Relaxed structures from a DFT study of these cases:
- tetrakis(tert-butoxo)hafnium adsorbed on AlN(0001), with NH2 on three in four of the top Al atoms and NH3 on the rest
- the reaction N-H* + Hf(OtBu)4 → N-Hf(OtBu)3* + tBuOH (Hf(OtBu)4 = tetrakis(tert-butoxo)hafnium) on AlN(0001), with NH2 on three in four of the top Al atoms and NH3 on the rest

They can include metastable forms and reference structures, such as a clean host or a free molecule. Learned potentials proposed many of the starting structures, and made any amorphous part.

A slab (Al48C16H72HfN60O4), relaxed in r2SCAN+rVV10 with the first 57 atoms held:
201
Lattice="10.7517 0 0 -5.3759 9.3113 0 0 0 35" pbc="T T F"
H 1.787 0.009 6
H -0.886 1.552 6
H 1.786 3.095 6
H 7.163 3.113 6
H 4.49 4.656 6
H 1.787 6.216 6
H 7.163 6.199 6
H -0.885 7.759 6
H 1.787 9.303 6
N 7.169 0.002 7.022
N 4.48 1.552 7.023
N 9.854 1.552 7.022
N 1.793 3.106 7.022
N 7.169 3.103 7.022
N -0.896 4.656 7.023
N 4.478 4.656 7.022
N -3.583 6.209 7.023
N 1.793 6.206 7.022
N -0.897 7.76 7.023
N 4.48 7.759 7.023
N -3.583 9.31 7.023
Al 3.621 0.063 7.587
Al 0.896 1.552 7.617
Al 6.199 1.552 7.587
Al 3.62 3.04 7.587
Al -1.755 3.167 7.587
Al 0.823 4.656 7.587
Al 6.272 4.656 7.617
Al -1.755 6.144 7.587
Al 3.62 6.271 7.587
Al 0.896 7.76 7.617
Al 6.199 7.759 7.587
Al 3.621 9.248 7.587
N 3.584 0 9.482
N 8.96 0 9.482
N 0.896 1.552 9.482
N 6.272 1.552 9.482
N -1.792 3.104 9.482
N 3.584 3.104 9.482
N 0.896 4.656 9.482
N 6.272 4.656 9.482
N -1.792 6.208 9.482
N 3.584 6.208 9.482
N -4.48 7.759 9.482
N 0.896 7.759 9.482
Al 1.792 0 10.07
Al 7.168 0 10.07
Al -0.896 1.552 10.07
Al 4.48 1.552 10.07
Al 1.792 3.104 10.07
Al 7.168 3.104 10.07
Al -0.896 4.656 10.07
Al 4.48 4.656 10.07
Al -3.584 6.208 10.07
Al 1.792 6.208 10.07
Al -0.896 7.759 10.07
Al 4.48 7.759 10.07
N 1.79 0.007 11.945
N 7.162 6.203 11.945
N -0.889 7.757 11.945
N -0.892 1.549 11.951
N 4.48 1.554 11.958
N 1.786 3.103 11.951
N 7.169 3.109 11.951
N -0.894 4.654 11.958
N 4.483 4.652 11.951
N 1.794 6.213 11.951
N 4.478 7.759 11.958
N 1.788 9.309 11.951
Al 8.953 0.004 12.566
Al 0.895 1.554 12.583
Al 6.279 1.556 12.565
Al 3.575 3.108 12.566
Al 8.96 3.096 12.566
Al 0.903 4.661 12.567
Al 6.271 4.654 12.583
Al -1.798 6.212 12.553
Al 3.585 6.198 12.567
Al -4.473 7.762 12.552
Al 0.898 7.759 12.584
Al -1.793 9.304 12.552
N 6.277 1.563 14.449
N -1.785 3.095 14.45
N -1.804 6.213 14.427
N -4.469 7.768 14.426
N -1.79 9.298 14.426
N 3.572 9.31 14.449
N 0.896 1.554 14.463
N 3.564 3.101 14.451
N 0.903 4.675 14.453
N 6.27 4.654 14.463
N 3.597 6.192 14.452
N 0.898 7.759 14.463
Al 4.475 1.545 14.96
Al -0.9 4.663 14.964
Al 4.488 7.759 14.961
Al 1.801 0.004 15.064
Al 7.156 0.006 15.09
Al 9.857 1.539 15.091
Al 1.768 3.111 15.088
Al 7.178 3.112 15.091
Al 4.486 4.632 15.087
Al 1.81 6.225 15.088
Al 7.16 6.213 15.063
Al -0.897 7.75 15.065
N 1.878 0.094 16.927
N 7.01 0.051 16.934
N 9.891 1.39 16.935
N 4.429 1.467 16.884
N 1.582 3.167 16.932
N 7.29 3.215 16.935
N 4.531 4.441 16.931
N -0.944 4.743 16.889
N 7.046 6.235 16.927
N 1.952 6.359 16.933
N -0.858 7.639 16.929
N 4.579 7.758 16.885
H 1.031 0.567 17.242
H 5.22 0.887 17.193
H 3.53 1.022 17.163
H -1.842 4.35 17.2
H 7.06 5.265 17.242
H -0.879 5.744 17.169
H 5.415 7.202 17.164
H -0.024 8.135 17.242
H 4.687 8.733 17.195
H 4.521 2.414 17.262
H -0.171 4.189 17.267
H 3.714 7.365 17.264
H 7.178 0.908 17.439
H 9.065 1.107 17.44
H 7.949 2.642 17.44
H 1.784 4.041 17.397
H 3.673 4.181 17.397
H 2.608 5.746 17.397
H -2.91 6.654 17.394
H -1.617 8.12 17.397
H -3.533 8.507 17.397
H -0.338 2.076 17.465
H 1.902 2.406 17.516
H 6.435 3.325 17.465
H 5.032 5.098 17.514
H 1.133 6.462 17.518
H 1.967 8.566 17.464
H 2.798 1.215 19.324
H 5.643 6.436 19.307
H 5.089 0.05 19.402
H -0.351 6.298 19.39
H 5.471 8.997 19.434
H -2.481 4.904 19.495
H 3.902 6.283 19.647
H 5.863 1.619 19.713
H 3.555 2.789 19.673
H -1.515 3.432 19.738
H 0.654 4.854 19.66
H 3.729 8.864 19.756
C 3.134 1.884 20.121
C 4.895 6.368 20.1
C 5.384 0.754 20.183
C -2.003 4.269 20.246
C 0.094 5.655 20.154
C 4.72 8.878 20.218
H 2.265 2.166 20.721
H 5.089 5.463 20.68
H 0.792 6.253 20.744
H 6.114 0.261 20.829
H 10.157 0.432 20.883
H 7.972 3.871 20.903
C 4.164 1.177 20.999
C 4.979 7.595 21.006
C -0.995 5.08 21.059
O 3.564 0.013 21.524
O 6.286 7.662 21.531
H 0.152 3.366 21.732
O -1.678 6.155 21.665
H 5.072 2.98 21.791
H 2.968 7.404 21.797
C 4.585 2.074 22.159
C -0.379 4.22 22.159
C 3.995 7.469 22.165
Hf -2.66 7.73 22.173
H 3.712 2.367 22.746
H 0.325 4.81 22.749
H 4.213 6.572 22.747
H 5.281 1.545 22.812
H -1.159 3.848 22.826
H 4.071 8.337 22.823
H 0.578 0.133 24.106
H 2.074 1.087 24.134
O -2.709 7.81 24.102
C 1.418 0.447 24.73
C -3.187 8.535 25.224
H 5.808 7.297 25.403
H 4.052 0.285 25.459
H 1.028 1.036 25.563
C -4.102 7.612 26.022
C -1.982 8.961 26.055
H -3.553 6.724 26.337
H -1.418 8.083 26.373
H 3.082 0.206 26.941
H -4.491 8.117 26.908

A slab (Al48H36N60), relaxed in r2SCAN+rVV10 with the first 57 atoms held:
144
Lattice="10.7517 0 0 -5.3759 9.3113 0 0 0 35" pbc="T T F"
H 1.787 0.009 6
H -0.886 1.552 6
H 1.786 3.095 6
H 7.163 3.113 6
H 4.49 4.656 6
H 1.787 6.216 6
H 7.163 6.199 6
H -0.885 7.759 6
H 1.787 9.303 6
N 7.169 0.002 7.022
N 4.48 1.552 7.023
N 9.854 1.552 7.022
N 1.793 3.106 7.022
N 7.169 3.103 7.022
N -0.896 4.656 7.023
N 4.478 4.656 7.022
N -3.583 6.209 7.023
N 1.793 6.206 7.022
N -0.897 7.76 7.023
N 4.48 7.759 7.023
N -3.583 9.31 7.023
Al 3.621 0.063 7.587
Al 0.896 1.552 7.617
Al 6.199 1.552 7.587
Al 3.62 3.04 7.587
Al -1.755 3.167 7.587
Al 0.823 4.656 7.587
Al 6.272 4.656 7.617
Al -1.755 6.144 7.587
Al 3.62 6.271 7.587
Al 0.896 7.76 7.617
Al 6.199 7.759 7.587
Al 3.621 9.248 7.587
N 3.584 0 9.482
N 8.96 0 9.482
N 0.896 1.552 9.482
N 6.272 1.552 9.482
N -1.792 3.104 9.482
N 3.584 3.104 9.482
N 0.896 4.656 9.482
N 6.272 4.656 9.482
N -1.792 6.208 9.482
N 3.584 6.208 9.482
N -4.48 7.759 9.482
N 0.896 7.759 9.482
Al 1.792 0 10.07
Al 7.168 0 10.07
Al -0.896 1.552 10.07
Al 4.48 1.552 10.07
Al 1.792 3.104 10.07
Al 7.168 3.104 10.07
Al -0.896 4.656 10.07
Al 4.48 4.656 10.07
Al -3.584 6.208 10.07
Al 1.792 6.208 10.07
Al -0.896 7.759 10.07
Al 4.48 7.759 10.07
N 1.79 0.008 11.948
N 1.788 3.101 11.95
N 7.168 3.107 11.947
N -0.889 7.76 11.946
N 9.858 1.545 11.952
N 4.482 1.553 11.958
N -0.893 4.653 11.954
N 4.477 4.655 11.95
N 1.795 6.215 11.952
N 7.162 6.206 11.952
N 4.477 7.759 11.955
N 1.792 9.308 11.955
Al -1.789 6.211 12.538
Al 0.892 1.555 12.583
Al 6.281 1.552 12.566
Al 3.576 3.106 12.566
Al 8.961 3.093 12.561
Al 6.263 4.649 12.563
Al 0.907 4.661 12.561
Al 3.586 6.209 12.582
Al -4.486 7.771 12.557
Al 0.9 7.76 12.585
Al -1.794 9.307 12.555
Al 3.583 9.307 12.587
N 6.28 1.564 14.447
N -1.785 3.097 14.44
N 0.904 4.67 14.441
N 6.263 4.657 14.441
N -1.795 6.207 14.42
N -4.47 7.771 14.437
N -1.791 9.302 14.434
N 0.892 1.554 14.462
N 3.568 3.096 14.451
N 3.591 6.201 14.465
N 0.891 7.758 14.465
N 3.581 9.3 14.471
Al 7.164 6.21 14.947
Al 4.483 1.548 14.973
Al -0.891 4.653 14.953
Al 1.797 0.011 15.063
Al 7.162 0.003 15.098
Al 9.85 1.537 15.103
Al 1.771 3.109 15.081
Al 7.176 3.116 15.076
Al 4.475 4.64 15.082
Al 1.805 6.221 15.091
Al 4.49 7.749 15.091
Al -0.896 7.755 15.061
N 6.974 0.03 16.942
N 1.863 0.148 16.927
N 4.495 1.481 16.905
N 9.758 1.547 16.94
N 1.585 3.188 16.924
N 7.294 3.287 16.918
N 4.518 4.432 16.927
N -0.927 4.715 16.889
N 7.142 6.171 16.889
N 1.874 6.304 16.93
N -0.955 7.646 16.932
N 4.684 7.593 16.939
H 1.037 0.67 17.214
H 5.303 0.886 17.181
H 3.6 1.067 17.216
H -0.123 4.175 17.232
H -1.797 4.267 17.208
H 7.143 5.171 17.164
H -0.891 5.702 17.197
H 6.247 6.639 17.171
H 4.611 2.428 17.277
H 7.954 2.631 17.331
H 1.791 4.085 17.345
H 3.627 4.102 17.281
H -2.797 6.62 17.31
H -0.088 8.033 17.301
H -1.656 8.268 17.322
H 7.432 0.788 17.429
H 6.425 3.312 17.437
H 2.63 5.851 17.421
H 3.798 7.416 17.401
H 5.066 8.432 17.358
H 1.916 8.466 17.352
H 9.415 0.755 17.46
H -0.332 2.076 17.49
H 1.926 2.449 17.523
H 4.764 5.247 17.477
H 1.083 6.393 17.549
H -3.539 8.621 17.492

A slab (Al48C12H62HfN60O3), relaxed in r2SCAN+rVV10 with the first 57 atoms held:
186
Lattice="10.7517 0 0 -5.3759 9.3113 0 0 0 35" pbc="T T F"
H 1.787 0.009 6
H -0.886 1.552 6
H 1.786 3.095 6
H 7.163 3.113 6
H 4.49 4.656 6
H 1.787 6.216 6
H 7.163 6.199 6
H -0.885 7.759 6
H 1.787 9.303 6
N 7.169 0.002 7.022
N 4.48 1.552 7.023
N 9.854 1.552 7.022
N 1.793 3.106 7.022
N 7.169 3.103 7.022
N -0.896 4.656 7.023
N 4.478 4.656 7.022
N -3.583 6.209 7.023
N 1.793 6.206 7.022
N -0.897 7.76 7.023
N 4.48 7.759 7.023
N -3.583 9.31 7.023
Al 3.621 0.063 7.587
Al 0.896 1.552 7.617
Al 6.199 1.552 7.587
Al 3.62 3.04 7.587
Al -1.755 3.167 7.587
Al 0.823 4.656 7.587
Al 6.272 4.656 7.617
Al -1.755 6.144 7.587
Al 3.62 6.271 7.587
Al 0.896 7.76 7.617
Al 6.199 7.759 7.587
Al 3.621 9.248 7.587
N 3.584 0 9.482
N 8.96 0 9.482
N 0.896 1.552 9.482
N 6.272 1.552 9.482
N -1.792 3.104 9.482
N 3.584 3.104 9.482
N 0.896 4.656 9.482
N 6.272 4.656 9.482
N -1.792 6.208 9.482
N 3.584 6.208 9.482
N -4.48 7.759 9.482
N 0.896 7.759 9.482
Al 1.792 0 10.07
Al 7.168 0 10.07
Al -0.896 1.552 10.07
Al 4.48 1.552 10.07
Al 1.792 3.104 10.07
Al 7.168 3.104 10.07
Al -0.896 4.656 10.07
Al 4.48 4.656 10.07
Al -3.584 6.208 10.07
Al 1.792 6.208 10.07
Al -0.896 7.759 10.07
Al 4.48 7.759 10.07
N -0.892 1.548 11.949
N 7.167 3.11 11.942
N 7.164 6.209 11.95
N -0.89 7.755 11.948
N 1.789 9.306 11.948
N 1.791 0.004 11.951
N 4.477 1.552 11.955
N 1.786 3.103 11.951
N -0.894 4.656 11.957
N 4.481 4.656 11.952
N 1.795 6.212 11.955
N 4.481 7.759 11.957
Al 6.278 1.555 12.548
Al 8.957 -0.001 12.566
Al 0.896 1.552 12.581
Al 3.576 3.109 12.563
Al 8.958 3.098 12.553
Al 0.902 4.66 12.569
Al 6.272 4.658 12.573
Al -1.797 6.211 12.563
Al 3.587 6.208 12.575
Al -4.478 7.763 12.57
Al 0.895 7.758 12.584
Al -1.792 9.3 12.56
N 6.278 1.562 14.421
N 3.568 3.104 14.447
N 8.957 3.095 14.43
N 6.274 4.657 14.446
N -1.803 6.202 14.444
N -1.782 9.294 14.437
N 3.577 9.309 14.447
N 0.893 1.554 14.461
N 0.898 4.668 14.458
N 3.598 6.21 14.464
N -4.475 7.771 14.456
N 0.895 7.757 14.462
Al 4.483 1.549 14.955
Al -0.904 4.651 14.973
Al 4.495 7.763 15.032
Al 1.807 0.013 15.077
Al 7.152 0.008 15.062
Al 9.849 1.549 15.059
Al 1.776 3.108 15.085
Al 7.168 3.109 15.059
Al 4.489 4.646 15.073
Al 1.805 6.218 15.091
Al 7.162 6.211 15.07
Al -0.891 7.739 15.091
N 6.969 0.05 16.918
N 1.913 0.16 16.919
N 4.506 1.488 16.88
N 9.835 1.476 16.936
N 1.607 3.148 16.937
N 7.202 3.201 16.926
N 4.477 4.463 16.91
N -1 4.613 16.909
N -3.644 6.338 16.922
N 1.899 6.338 16.941
N -0.895 7.53 16.931
H 3.371 7.55 17.028
N 4.349 7.922 16.963
H 4.277 8.979 16.975
H 5.36 0.946 17.143
H 3.625 1.023 17.171
H 4.572 2.444 17.24
H 6.329 3.662 17.193
H -1.902 4.169 17.18
H 6.208 6.745 17.152
H -0.098 1.997 17.256
H -0.223 4.046 17.259
H 3.596 4.131 17.281
H -0.926 5.581 17.256
H -1.834 7.322 17.274
H 1.571 8.406 17.267
H 1.081 0.507 17.379
H 7.726 0.476 17.439
H 9.052 1.967 17.355
H 7.146 2.301 17.391
H 1.747 4.026 17.416
H 7.18 5.474 17.446
H 1.021 6.476 17.432
H -3.231 8.603 17.387
H 2.011 2.394 17.478
H 4.825 5.167 17.546
H 2.521 5.753 17.479
H -0.494 8.25 17.517
Hf 4.733 7.898 19.081
H 3.205 0.617 19.235
H 4.644 3.384 19.328
H 6.407 0.909 19.351
H 6.856 4.438 19.518
H 1.181 2.054 19.649
O 4.735 6.072 19.653
H 0.721 7.78 19.665
O -4.484 8.748 19.829
O 3.196 8.715 19.847
C 3.119 0.179 20.229
H 3.249 4.022 20.219
H -1.919 8.453 20.177
C 6.875 1.005 20.333
H 7.632 1.791 20.283
C 4.317 3.803 20.281
C 6.598 4.833 20.503
C 5.096 5.072 20.605
C 1.674 0.233 20.706
C 1.132 1.658 20.666
H 7.139 5.77 20.654
C 1.132 7.855 20.674
C 2.138 8.998 20.751
H 3.771 0.725 20.914
H 1.618 6.909 20.921
H 0.089 1.671 20.991
H 6.111 1.304 21.054
H 4.472 3.053 21.059
H 1.71 2.312 21.323
H 6.925 4.113 21.256
H 0.307 8.015 21.372
C 4.715 5.582 21.991
H 3.639 5.76 22.042
H -3.441 7.94 22.129
C -3.816 8.965 22.113
H 8.833 0.613 22.188
H 5.236 6.517 22.207
C 2.726 9.114 22.154
H 3.223 8.184 22.436
H -4.859 8.964 22.439
H 2.143 0.245 22.822
H 4.982 4.854 22.759
H 7.319 0.013 22.886

A slab (Al48C12H62HfN60O3), relaxed in r2SCAN+rVV10 with the first 57 atoms held:
186
Lattice="10.7517 0 0 -5.3759 9.3113 0 0 0 35" pbc="T T F"
H 1.787 0.009 6
H -0.886 1.552 6
H 1.786 3.095 6
H 7.163 3.113 6
H 4.49 4.656 6
H 1.787 6.216 6
H 7.163 6.199 6
H -0.885 7.759 6
H 1.787 9.303 6
N 7.169 0.002 7.022
N 4.48 1.552 7.023
N 9.854 1.552 7.022
N 1.793 3.106 7.022
N 7.169 3.103 7.022
N -0.896 4.656 7.023
N 4.478 4.656 7.022
N -3.583 6.209 7.023
N 1.793 6.206 7.022
N -0.897 7.76 7.023
N 4.48 7.759 7.023
N -3.583 9.31 7.023
Al 3.621 0.063 7.587
Al 0.896 1.552 7.617
Al 6.199 1.552 7.587
Al 3.62 3.04 7.587
Al -1.755 3.167 7.587
Al 0.823 4.656 7.587
Al 6.272 4.656 7.617
Al -1.755 6.144 7.587
Al 3.62 6.271 7.587
Al 0.896 7.76 7.617
Al 6.199 7.759 7.587
Al 3.621 9.248 7.587
N 3.584 0 9.482
N 8.96 0 9.482
N 0.896 1.552 9.482
N 6.272 1.552 9.482
N -1.792 3.104 9.482
N 3.584 3.104 9.482
N 0.896 4.656 9.482
N 6.272 4.656 9.482
N -1.792 6.208 9.482
N 3.584 6.208 9.482
N -4.48 7.759 9.482
N 0.896 7.759 9.482
Al 1.792 0 10.07
Al 7.168 0 10.07
Al -0.896 1.552 10.07
Al 4.48 1.552 10.07
Al 1.792 3.104 10.07
Al 7.168 3.104 10.07
Al -0.896 4.656 10.07
Al 4.48 4.656 10.07
Al -3.584 6.208 10.07
Al 1.792 6.208 10.07
Al -0.896 7.759 10.07
Al 4.48 7.759 10.07
N -0.89 1.548 11.948
N 1.789 3.103 11.95
N 7.169 3.109 11.946
N -0.893 7.759 11.95
N 1.79 0 11.952
N 4.478 1.55 11.956
N -0.896 4.656 11.955
N 4.483 4.659 11.952
N 1.794 6.214 11.951
N 7.162 6.206 11.95
N 4.478 7.758 11.957
N 1.791 9.307 11.95
Al 8.959 -0.001 12.567
Al 0.898 1.551 12.571
Al 6.279 1.554 12.551
Al 3.583 3.111 12.557
Al 8.961 3.097 12.556
Al 0.901 4.663 12.561
Al 6.272 4.655 12.58
Al -1.799 6.212 12.563
Al 3.584 6.207 12.582
Al 0.894 7.758 12.582
Al 6.269 7.758 12.569
Al -1.795 9.304 12.564
N 0.902 1.548 14.449
N 6.277 1.559 14.426
N -1.782 3.089 14.437
N 3.582 3.105 14.436
N 0.899 4.668 14.441
N -1.804 6.208 14.442
N 8.957 0.007 14.45
N 6.276 4.651 14.455
N 3.591 6.208 14.469
N 0.89 7.762 14.458
N 6.266 7.764 14.453
N -1.799 9.306 14.453
Al 4.48 1.553 14.961
Al -0.897 4.657 14.968
Al 7.162 0.005 15.053
Al -0.886 1.539 15.057
Al 1.792 3.108 15.051
Al 7.178 3.105 15.061
Al 4.487 4.648 15.088
Al 1.801 6.218 15.098
Al 7.151 6.213 15.078
Al -0.895 7.749 15.088
Al 4.482 7.772 15.061
Al -3.599 9.305 15.053
N 6.999 0.015 16.901
N -0.751 1.562 16.945
N 4.613 1.574 16.898
N 1.636 3.245 16.878
N 7.281 3.166 16.923
N 4.544 4.489 16.937
N -0.967 4.634 16.906
N 1.763 6.141 16.943
N -3.597 6.265 16.903
N -0.937 7.594 16.93
N 1.704 0.055 16.952
N 4.417 7.88 16.95
H 5.513 1.068 17.102
H 0.022 2.238 17.081
H 1.744 4.238 17.129
H 3.427 8.042 17.136
H 1.992 0.985 17.237
H 4.663 2.572 17.185
H -1.84 4.142 17.185
H 1.428 8.384 17.226
H 6.442 3.6 17.299
H -0.146 4.135 17.263
H -0.952 5.597 17.257
H 4.604 6.956 17.333
H -1.844 7.258 17.257
H -2.961 8.741 17.327
H 3.877 1.111 17.417
H 9.199 2.007 17.383
H 7.315 2.27 17.393
H 3.667 4.536 17.436
H 5.206 5.103 17.398
H 7.37 5.421 17.413
H 0.926 6.489 17.396
H 7.717 0.359 17.531
H 2.557 6.313 17.539
H 6.666 6.885 17.531
H 2.036 2.703 17.629
H -0.556 8.265 17.581
Hf 10.692 0.016 18.521
H 3.223 2.994 19.14
H 6.305 1.014 19.181
H 6.583 5.005 19.22
O 8.93 0.309 19.356
H 0.921 3.994 19.353
H -2.342 6.715 19.38
O 5.929 7.674 19.409
H 1.513 7.916 19.446
O 1.05 1.33 19.487
H 3.606 1.502 20.023
H 7.29 2.266 19.961
H 5.036 5.297 20.033
C 6.851 1.273 20.089
C 3.088 2.462 20.084
C 6.121 5.385 20.132
C 0.835 3.552 20.347
C 7.949 0.248 20.375
C 1.61 2.235 20.414
C 6.504 6.842 20.397
C -2.729 7.015 20.356
C 1.992 8.146 20.401
H -2.471 8.063 20.524
H -0.222 3.37 20.554
H 2.789 7.418 20.568
H 6.138 1.316 20.916
H 3.573 3.059 20.86
H 6.443 4.745 20.957
H 1.216 4.272 21.077
H -2.24 6.407 21.121
H 1.245 8.037 21.192
C 8.598 0.583 21.715
H 9.001 1.598 21.685
C 1.519 1.645 21.82
H 4.885 7.08 21.806
C 5.963 7.244 21.767
H 2.113 0.731 21.881
H 4.037 9.202 21.926
H -4.589 8.298 21.958
H 0.486 1.406 22.066
H 7.87 0.524 22.526
H 1.901 2.35 22.562
H 6.429 6.652 22.558
